Relaxed crystal structures

NiV2O6 (C2/c), relaxed in r2SCAN+U:
{"group": "C2/c", "cell": {"a": 9.9, "b": 8.893, "c": 5.744, "beta": 111.01}, "sites": [["Ni", "4e", 0, 0.0832, 0.25], ["V", "8f", 0.2038, 0.4078, 0.2427], ["O", "8f", 0.1139, 0.0809, 0.6393], ["O", "8f", 0.1385, 0.4896, 0.9436], ["O", "8f", 0.1466, 0.2331, 0.2247]]}

CrV2O7 (C2), relaxed in r2SCAN+U:
{"group": "C2", "cell": {"a": 7.12, "b": 7.775, "c": 4.748, "beta": 104.66}, "sites": [["Cr", "2a", 0, 0.345, 0], ["V", "4c", 0.1999, -0.03, 0.4036], ["O", "2b", 0, 0.8722, 0.5], ["O", "4c", 0.3827, -0.0019, 0.7189], ["O", "4c", 0.1268, 0.1614, 0.2532], ["O", "4c", 0.2793, 0.8467, 0.1681]]}

VO(AsO4) (Cc), relaxed in r2SCAN+U:
{"group": "Cc", "cell": {"a": 6.681, "b": 8.163, "c": 7.577, "beta": 117.33}, "sites": [["V", "4a", 0.01, 0.5182, 0.05], ["As", "4a", 0.0116, 0.1843, 0.2597], ["O", "4a", 0.2101, 0.0606, 0.4223], ["O", "4a", 0.8022, 0.0672, 0.0904], ["O", "4a", 0.1108, 0.3014, 0.1331], ["O", "4a", 0.9029, 0.2973, 0.3806], ["O", "4a", 0.0091, 0.585, 0.2448]]}

CrVO5 (Cc), relaxed in r2SCAN+U:
{"group": "Cc", "cell": {"a": 7.571, "b": 7.238, "c": 8.402, "beta": 124.17}, "sites": [["Cr", "4a", 0.01, 0.5356, 0.052], ["V", "4a", 0.0163, 0.1313, 0.2524], ["O", "4a", 0.2344, -0.0129, 0.3408], ["O", "4a", 0.7902, -0.0049, 0.1397], ["O", "4a", 0.0018, 0.2821, 0.0904], ["O", "4a", 0.026, 0.2535, 0.4274], ["O", "4a", 0.0054, 0.6202, 0.2179]]}

VO(AsO4) (Cc), relaxed in r2SCAN+U:
{"group": "Cc", "cell": {"a": 7.491, "b": 7.062, "c": 7.823, "beta": 122.3}, "sites": [["V", "4a", 0.01, 0.5181, 0.05], ["As", "4a", 0.011, 0.1195, 0.258], ["O", "4a", 0.2197, -0.0238, 0.3421], ["O", "4a", 0.7998, -0.0238, 0.1557], ["O", "4a", -0.0127, 0.2567, 0.0685], ["O", "4a", 0.0312, 0.2449, 0.4507], ["O", "4a", 0.0118, 0.5831, 0.2434]]}

CoVO4 (Imma), no spin, relaxed in r2SCAN+U:
{"group": "Imma", "cell": {"a": 5.62, "b": 5.741, "c": 7.674}, "sites": [["Co", "4a", 0, 0, 0], ["V", "4e", 0, 0.25, 0.3767], ["O", "8h", 0, 0.0208, 0.2466], ["O", "8i", 0.2739, 0.25, 0.5011]]}

MnVO4 (Imma), relaxed in r2SCAN+U:
{"group": "Imma", "cell": {"a": 5.793, "b": 6.396, "c": 7.256}, "sites": [["Mn", "4a", 0, 0, 0], ["V", "4e", 0, 0.25, 0.3968], ["O", "8h", 0, 0.0381, 0.258], ["O", "8i", 0.2648, 0.25, 0.5141]]}

V2O5 (C2/m), relaxed in r2SCAN+U:
{"group": "C2/m", "cell": {"a": 11.618, "b": 3.6, "c": 9.224, "beta": 108.57}, "sites": [["V", "4i", 0.9805, 0, 0.1808], ["V", "4i", 0.2719, 0, 0.1845], ["O", "4i", 0.4317, 0, 0.1454], ["O", "4i", 0.108, 0, 0.1091], ["O", "4i", 0.7952, 0, 0.1371], ["O", "4i", 0.0397, 0, 0.3579], ["O", "4i", 0.3025, 0, 0.3614]]}

VO(AsO4) (P1), relaxed in r2SCAN+U:
{"group": "P1", "cell": {"a": 5.2, "b": 5.2, "c": 7.416, "alpha": 108.78, "beta": 104.52, "gamma": 95.62}, "sites": [["V", "1a", 0, 0, 0], ["V", "1a", 0.4523, 0.5335, 0.5109], ["As", "1a", 0.4702, 0.1921, 0.8145], ["As", "1a", 0.5678, 0.933, 0.2804], ["O", "1a", 0.1794, 0.3889, 0.3386], ["O", "1a", 0.2341, 0.848, 0.1619], ["O", "1a", 0.3056, 0.2038, 0.9863], ["O", "1a", 0.3644, 0.8804, 0.6279], ["O", "1a", 0.3885, 0.4423, 0.7272], ["O", "1a", 0.6523, 0.2515, 0.4643], ["O", "1a", 0.6592, 0.703, 0.3881], ["O", "1a", 0.7373, 0.9112, 0.1137], ["O", "1a", 0.8048, 0.2635, 0.9348], ["O", "1a", 0.8966, 0.7555, 0.7916]]}

CoVO4 (Cmcm), relaxed in r2SCAN:
{"group": "Cmcm", "cell": {"a": 5.438, "b": 8.121, "c": 5.751}, "sites": [["Co", "4a", 0, 0, 0], ["V", "4c", 0, 0.3531, 0.25], ["O", "8f", 0, 0.229, 0.0231], ["O", "8g", 0.27, 0.483, 0.25]]}
